Relaxed point defects in Sr2SnO4 (Cmce)

Each is one defect in a periodic cell, named by the atoms that it adds and removes. Nearby atoms may have rearranged, and its site needn't be the most stable one. Unless it was free, the lattice is the bulk crystal's, which may come from another functional.

One interstitial Ni atom (NiO48Sn12Sr24, charge +2), relaxed in r2SCAN:
85
Lattice="0 0 -11.6118 8.5783 6.2671 -5.8059 8.5783 -6.2671 -5.8059" pbc="T T T"
O 15.625 -0.359 -21.856
Sn 14.251 0.049 -20.298
O 14.174 -1.977 -19.926
O 15.759 0.18 -18.886
O 12.878 0.563 -18.759
O 11.566 -1.918 -17.602
O 9.042 4.096 -17.498
Sr 14.177 -1.832 -17.366
Sn 11.412 0.148 -17.373
Sn 8.618 6.142 -17.4
Sr 8.516 1.757 -17.294
O 8.55 -4.355 -17.226
Sr 14.479 1.825 -17.23
O 11.092 2.302 -16.808
O 9.909 -0.203 -16.043
O 15.666 -0.221 -16.01
Ni 10.261 3.961 -16.048
O 7.059 -0.134 -15.92
O 12.806 0.103 -15.887
O 11.209 -4.28 -14.915
O 5.836 -4.236 -14.893
Sr 8.563 -4.457 -14.601
Sr 5.815 -1.867 -14.577
Sr 5.713 1.85 -14.595
O 8.466 2.027 -14.635
Sr 11.414 -1.882 -14.535
Sn 8.556 -0.019 -14.515
Sn 14.325 -0.049 -14.485
O 11.398 4.159 -14.488
O 8.505 -2.074 -14.373
O 14.061 -2.075 -14.448
Sr 11.467 1.756 -14.387
Sr 8.236 4.373 -14.194
O 4.47 0.071 -13.267
O 10.085 0.034 -13.164
O 15.87 -0.253 -13.12
O 7.264 0.122 -12.947
O 12.988 0.165 -12.949
Sr 3.272 -1.928 -12.166
O 5.764 -2.085 -11.884
O 11.498 -2.075 -11.868
Sr 8.559 -1.846 -11.722
Sr 14.135 -1.85 -11.712
O 8.663 4.231 -11.718
Sn 8.592 -6.249 -11.587
Sn 11.427 -0.051 -11.624
Sn 5.743 -0.024 -11.622
Sr 8.604 1.81 -11.57
Sr 14.395 1.806 -11.594
Sr 2.963 1.876 -11.648
O 11.342 2.007 -11.509
O 8.533 -4.215 -11.356
O 5.688 2.017 -11.417
O 4.109 -0.188 -10.376
O 9.923 -0.181 -10.239
O 7.043 -0.264 -10.056
O 12.739 -0.159 -10.049
O 1.211 -0.523 -9.913
O 8.491 2.017 -8.998
Sr 11.396 1.802 -8.946
Sn 2.847 0.001 -8.753
Sr 5.811 1.82 -8.812
Sr 8.68 4.397 -8.765
Sr 8.605 -4.439 -8.695
O 5.958 -4.272 -8.712
Sn 8.583 -0.021 -8.699
Sr 5.715 -1.867 -8.62
Sr 11.404 -1.815 -8.57
O 8.712 -2.042 -8.377
O 4.386 0.126 -7.449
O 10.085 0.325 -7.3
O 7.219 0.12 -7.195
O 1.55 0.139 -7.146
O 5.711 -2.05 -6.017
Sr 8.541 -1.877 -5.826
Sr 2.818 -1.844 -5.822
Sn 5.7 0.003 -5.848
Sr 2.85 1.839 -5.711
O 5.724 2.05 -5.647
O 4.17 -0.088 -4.527
O 1.34 -0.044 -4.241
O 2.858 -2.05 -2.956
O 2.911 2.078 -3.045
Sn 2.888 0.04 -2.949
O 1.609 0.1 -1.321

One interstitial Ni atom (NiO48Sn12Sr24, charge +4), loosely relaxed in r2SCAN:
85
Lattice="0 0 -11.6118 8.5783 6.2671 -5.8059 8.5783 -6.2671 -5.8059" pbc="T T T"
O 15.74 -0.29 -21.72
Sn 14.221 0.072 -20.263
O 14.166 -1.963 -19.92
O 15.646 0.2 -18.777
O 12.798 0.621 -18.762
O 11.616 -1.993 -17.621
Sn 11.423 0.018 -17.378
O 8.835 4.05 -17.44
Sn 8.6 6.177 -17.382
Sr 14.231 -1.839 -17.306
Sr 14.467 1.887 -17.261
O 8.694 -4.346 -17.132
O 11.003 2.372 -16.832
O 10.006 -0.297 -15.97
O 7.17 0.125 -15.992
Ni 10.011 3.732 -15.968
O 15.739 -0.08 -15.913
O 12.842 0.121 -15.938
O 9.016 2.375 -15.102
O 5.82 -4.219 -14.848
Sr 5.551 1.886 -14.674
Sr 5.784 -1.838 -14.631
Sn 8.594 0.017 -14.557
Sr 8.501 -4.402 -14.535
O 14.138 -2.043 -14.475
Sr 11.474 -1.906 -14.484
Sn 14.325 -0.011 -14.476
O 11.193 4.052 -14.5
Sr 11.553 1.717 -14.377
O 8.402 -1.993 -14.315
Sr 8.168 4.459 -14.073
O 4.378 0.196 -13.165
O 7.222 0.62 -13.171
O 9.998 0.173 -13.103
O 15.804 -0.166 -13.035
O 12.942 0.09 -12.979
Sr 3.27 -1.812 -12.059
O 5.852 -1.963 -12.015
O 11.407 -2.058 -11.884
Sr 8.611 -1.83 -11.719
Sr 14.181 -1.832 -11.69
Sn 5.795 0.072 -11.674
Sn 8.569 -6.234 -11.575
Sn 11.431 -0.035 -11.608
Sr 14.325 1.814 -11.553
Sr 2.938 1.865 -11.594
O 8.532 4.231 -11.64
O 11.439 2.02 -11.474
O 8.596 -4.2 -11.418
Sr 8.635 1.826 -11.433
O 5.618 2.048 -11.282
O 1.42 -0.678 -10.151
O 4.265 -0.287 -10.228
O 7.202 -0.185 -10.227
O 10.006 -0.148 -10.164
O 12.809 -0.184 -10.092
O 2.741 1.923 -8.995
Sr 11.383 1.824 -8.891
O 8.576 2.02 -8.85
Sr 5.696 1.815 -8.769
Sr 8.62 -4.444 -8.744
O 5.855 -4.231 -8.69
Sn 2.839 -0.089 -8.746
Sn 8.587 -0.035 -8.716
Sr 8.625 4.429 -8.745
Sr 5.834 -1.832 -8.638
Sr 11.402 -1.831 -8.602
O 8.613 -2.058 -8.439
O 4.224 -0.169 -7.298
O 1.351 0.037 -7.321
O 7.081 0.086 -7.341
O 10.023 0.174 -7.225
Sr 8.467 1.716 -5.945
O 5.883 -2.043 -5.845
Sr 8.543 -1.906 -5.839
Sr 2.813 -1.836 -5.772
Sn 5.693 -0.01 -5.848
Sr 2.818 1.823 -5.772
O 5.586 2.035 -5.832
O 4.27 -0.077 -4.417
O 1.425 -0.105 -4.349
O 2.841 2.067 -3.096
O 2.91 -2.036 -2.881
Sn 2.87 0.033 -2.942
O 1.523 0.035 -1.376

One interstitial Ni atom (NiO48Sn12Sr24), loosely relaxed in r2SCAN:
85
Lattice="0 0 -11.6118 8.5783 6.2671 -5.8059 8.5783 -6.2671 -5.8059" pbc="T T T"
O 15.669 -0.148 -21.856
Sn 14.312 -0.013 -20.341
O 14.275 -2.058 -20.18
O 15.86 0.059 -18.998
O 12.946 0.152 -18.824
O 11.334 -2.079 -17.768
Sr 14.36 -1.871 -17.571
Sr 8.61 1.833 -17.377
O 11.151 2.071 -17.369
Sn 11.501 -0.05 -17.348
O 8.612 -4.212 -17.159
Ni 12.602 2.069 -16.218
O 7.153 -0.254 -15.992
O 15.718 -0.222 -16.048
O 12.88 -0.72 -15.94
O 10.028 -0.252 -15.921
O 14.106 1.969 -15.067
O 8.616 2.013 -14.765
O 5.811 -4.223 -14.655
Sr 8.634 -4.437 -14.626
Sn 14.255 -0.05 -14.583
Sr 5.72 1.823 -14.633
Sr 5.711 -1.824 -14.465
Sn 8.552 -0.043 -14.521
Sr 8.576 4.431 -14.508
Sr 11.356 -1.874 -14.377
O 8.546 -2.073 -14.22
Sr 11.116 1.931 -14.128
O 15.712 0.382 -13.15
O 4.283 0.232 -13.066
O 12.839 0.208 -13.086
O 7.117 0.286 -13.111
O 9.913 0.052 -12.958
Sr 6.11 -4.346 -11.91
O 5.88 -1.979 -11.935
O 8.638 4.179 -11.916
O 11.55 -2.06 -11.8
Sr 14.305 -1.869 -11.66
Sr 2.825 -1.796 -11.706
Sr 8.567 -1.823 -11.65
Sn 5.728 0.029 -11.626
Sn 11.443 -0.03 -11.583
Sn 8.631 6.209 -11.633
Sr 8.562 1.819 -11.485
Sr 14.3 1.828 -11.512
Sr 2.858 1.855 -11.546
O 8.607 -4.255 -11.403
O 11.342 2.029 -11.439
O 5.713 2.054 -11.322
O 1.393 -0.184 -10.153
O 4.281 -0.247 -10.188
O 7.163 -0.128 -10.165
O 10.032 -0.237 -10.125
O 12.853 -0.049 -10.132
O 2.86 2.039 -8.998
O 8.652 2.027 -8.919
Sr 8.635 -4.449 -8.841
Sr 5.737 1.854 -8.769
Sr 5.681 -1.899 -8.72
Sn 2.868 0.007 -8.714
Sn 8.587 -0.029 -8.695
Sr 11.395 1.824 -8.686
Sr 11.46 -1.848 -8.63
Sr 8.524 4.42 -8.621
O 8.486 -2.078 -8.516
O 2.8 -1.994 -8.366
O 5.938 4.216 -8.321
O 10.038 0.09 -7.254
O 4.333 0.239 -7.301
O 7.176 0.18 -7.252
O 1.501 0.248 -7.215
O 5.627 -2.063 -6.101
O 8.515 4.259 -6.065
Sn 8.551 -6.235 -5.851
Sr 8.651 -1.843 -5.928
Sr 2.887 -1.829 -5.828
Sn 5.733 -0.019 -5.838
Sr 2.904 1.827 -5.732
O 5.756 2.022 -5.551
O 4.293 -0.143 -4.375
O 1.422 -0.242 -4.332
O 2.793 2.03 -3.177
Sn 2.869 -0.008 -2.907
O 2.967 -2.044 -2.672
O 1.433 0.153 -1.461

One interstitial Ni atom (NiO48Sn12Sr24, charge +1, atomic moments summing to 1 μB), loosely relaxed in r2SCAN:
85
Lattice="0 0 -11.6118 8.5783 6.2671 -5.8059 8.5783 -6.2671 -5.8059" pbc="T T T"
O 15.594 -0.31 -21.887
O 14.334 2.03 -20.68
Sn 14.261 0.027 -20.314
O 14.224 -2.007 -19.966
O 15.785 0.194 -18.921
O 12.925 0.407 -18.76
O 11.535 -1.962 -17.623
O 8.904 4.133 -17.568
Sr 14.174 -1.832 -17.414
Sn 11.418 0.104 -17.389
Sn 8.626 6.17 -17.39
Sr 8.556 1.779 -17.308
Sr 14.435 1.815 -17.26
O 8.547 -4.312 -17.22
O 11.236 2.148 -16.962
O 9.891 -0.221 -16.059
O 15.635 -0.238 -16.043
Ni 10.234 3.933 -15.999
O 7.046 -0.158 -15.901
O 12.788 -0.041 -15.862
O 11.298 -4.253 -14.863
O 8.465 2.02 -14.672
Sr 8.592 -4.455 -14.599
Sr 5.786 -1.869 -14.552
Sr 5.721 1.842 -14.597
Sr 11.423 -1.869 -14.51
Sn 8.562 -0.021 -14.516
Sn 14.325 -0.045 -14.492
Sr 11.506 1.776 -14.443
O 8.515 -2.069 -14.331
O 14.159 -2.078 -14.346
Sr 8.265 4.388 -14.234
O 4.464 0.081 -13.257
O 10.11 0.078 -13.186
O 15.884 -0.078 -13.147
O 7.274 0.142 -12.935
O 12.997 0.181 -12.941
Sr 3.217 -1.912 -12.101
O 5.757 -2.081 -11.891
O 11.498 -2.068 -11.885
O 8.664 4.233 -11.762
Sr 8.545 -1.854 -11.717
Sr 14.174 -1.854 -11.719
Sn 8.587 -6.251 -11.585
Sn 5.738 -0.02 -11.623
Sn 11.429 -0.043 -11.627
Sr 8.625 1.823 -11.566
Sr 14.408 1.811 -11.589
Sr 2.946 1.862 -11.606
O 11.347 2.006 -11.466
O 5.672 2.021 -11.403
O 8.501 -4.219 -11.334
O 4.123 -0.198 -10.351
O 9.902 -0.197 -10.268
O 7.028 -0.26 -10.05
O 12.728 -0.19 -10.046
O 1.18 -0.334 -9.884
O 8.498 2.015 -9.005
Sr 11.432 1.801 -8.911
O 5.866 -4.26 -8.808
Sr 5.794 1.822 -8.809
Sr 8.585 -4.439 -8.708
Sn 2.84 0 -8.734
Sn 8.579 -0.023 -8.709
Sr 8.645 4.395 -8.688
Sr 5.666 -1.858 -8.626
Sr 11.394 -1.828 -8.58
O 2.863 -2.078 -8.544
O 8.688 -2.049 -8.405
O 4.4 0.166 -7.432
O 10.104 0.268 -7.344
O 7.238 0.143 -7.179
O 1.567 0.186 -7.105
O 5.726 -2.05 -6.036
Sr 8.542 -1.868 -5.855
Sr 2.811 -1.852 -5.848
Sn 5.707 0.001 -5.842
Sr 2.89 1.843 -5.72
O 5.71 2.045 -5.604
O 4.164 -0.125 -4.524
O 1.305 -0.072 -4.21
O 2.909 2.066 -3.082
O 2.858 -2.054 -2.908
Sn 2.88 0.03 -2.945
O 1.62 0.126 -1.31

One interstitial Ni atom (NiO48Sn12Sr24, charge +3, atomic moments summing to 1 μB), relaxed in r2SCAN:
85
Lattice="0 0 -11.6118 8.5783 6.2671 -5.8059 8.5783 -6.2671 -5.8059" pbc="T T T"
O 15.733 -0.297 -21.731
Sn 14.238 0.061 -20.277
O 14.186 -1.98 -19.93
O 15.663 0.195 -18.79
O 12.825 0.544 -18.798
O 11.589 -1.955 -17.598
O 8.842 4.054 -17.458
Sn 11.422 0.104 -17.375
Sn 8.601 6.174 -17.382
Sr 14.201 -1.823 -17.32
Sr 14.442 1.878 -17.271
O 8.685 -4.343 -17.119
O 11.113 2.267 -16.937
O 10.005 -0.27 -15.97
O 7.147 0.094 -15.993
Ni 10.013 3.738 -15.969
O 15.741 -0.101 -15.92
O 12.864 0.092 -15.937
O 8.903 2.264 -14.994
O 5.828 -4.215 -14.845
Sr 5.578 1.879 -14.664
Sr 5.815 -1.822 -14.617
Sn 8.594 0.104 -14.56
Sr 8.506 -4.387 -14.531
Sr 11.453 -1.886 -14.508
Sn 14.326 -0.013 -14.478
O 11.188 4.056 -14.483
O 14.141 -2.049 -14.449
Sr 11.528 1.717 -14.415
O 8.429 -1.956 -14.338
Sr 8.191 4.434 -14.088
O 4.362 0.192 -13.153
O 10.001 0.167 -13.087
O 7.197 0.541 -13.132
O 15.798 -0.159 -13.033
O 12.939 0.116 -12.986
O 5.831 -1.98 -12.003
Sr 3.248 -1.834 -12.046
O 11.421 -2.057 -11.901
Sr 8.6 -1.811 -11.751
Sr 14.173 -1.835 -11.703
Sn 5.778 0.062 -11.659
O 8.557 4.234 -11.65
Sn 8.571 -6.229 -11.58
Sn 11.432 -0.032 -11.61
Sr 14.334 1.816 -11.555
Sr 2.935 1.88 -11.598
O 8.579 -4.19 -11.416
Sr 8.631 1.826 -11.448
O 11.436 2.024 -11.449
O 5.609 2.052 -11.285
O 4.271 -0.291 -10.216
O 7.193 -0.191 -10.215
O 10.006 -0.165 -10.164
O 1.419 -0.657 -10.15
O 12.817 -0.19 -10.102
O 2.746 1.926 -9.009
Sr 11.389 1.825 -8.876
O 8.576 2.023 -8.875
Sr 8.611 -4.436 -8.75
Sr 5.688 1.816 -8.767
O 5.874 -4.232 -8.706
Sn 2.838 -0.091 -8.746
Sn 8.586 -0.032 -8.714
Sr 8.637 4.427 -8.736
Sr 5.84 -1.835 -8.624
Sr 11.413 -1.812 -8.571
O 8.603 -2.057 -8.424
O 4.228 -0.157 -7.3
O 1.371 0.068 -7.305
O 7.084 0.11 -7.333
O 10.021 0.172 -7.241
O 5.876 -2.049 -5.872
Sr 8.49 1.715 -5.906
Sr 8.562 -1.887 -5.816
Sr 2.802 -1.837 -5.782
Sn 5.692 -0.013 -5.846
Sr 2.827 1.831 -5.767
O 5.569 2.036 -5.815
O 4.268 -0.097 -4.412
O 1.425 -0.089 -4.349
O 2.859 2.077 -3.1
O 2.885 -2.033 -2.871
Sn 2.868 0.039 -2.937
O 1.502 0.069 -1.393
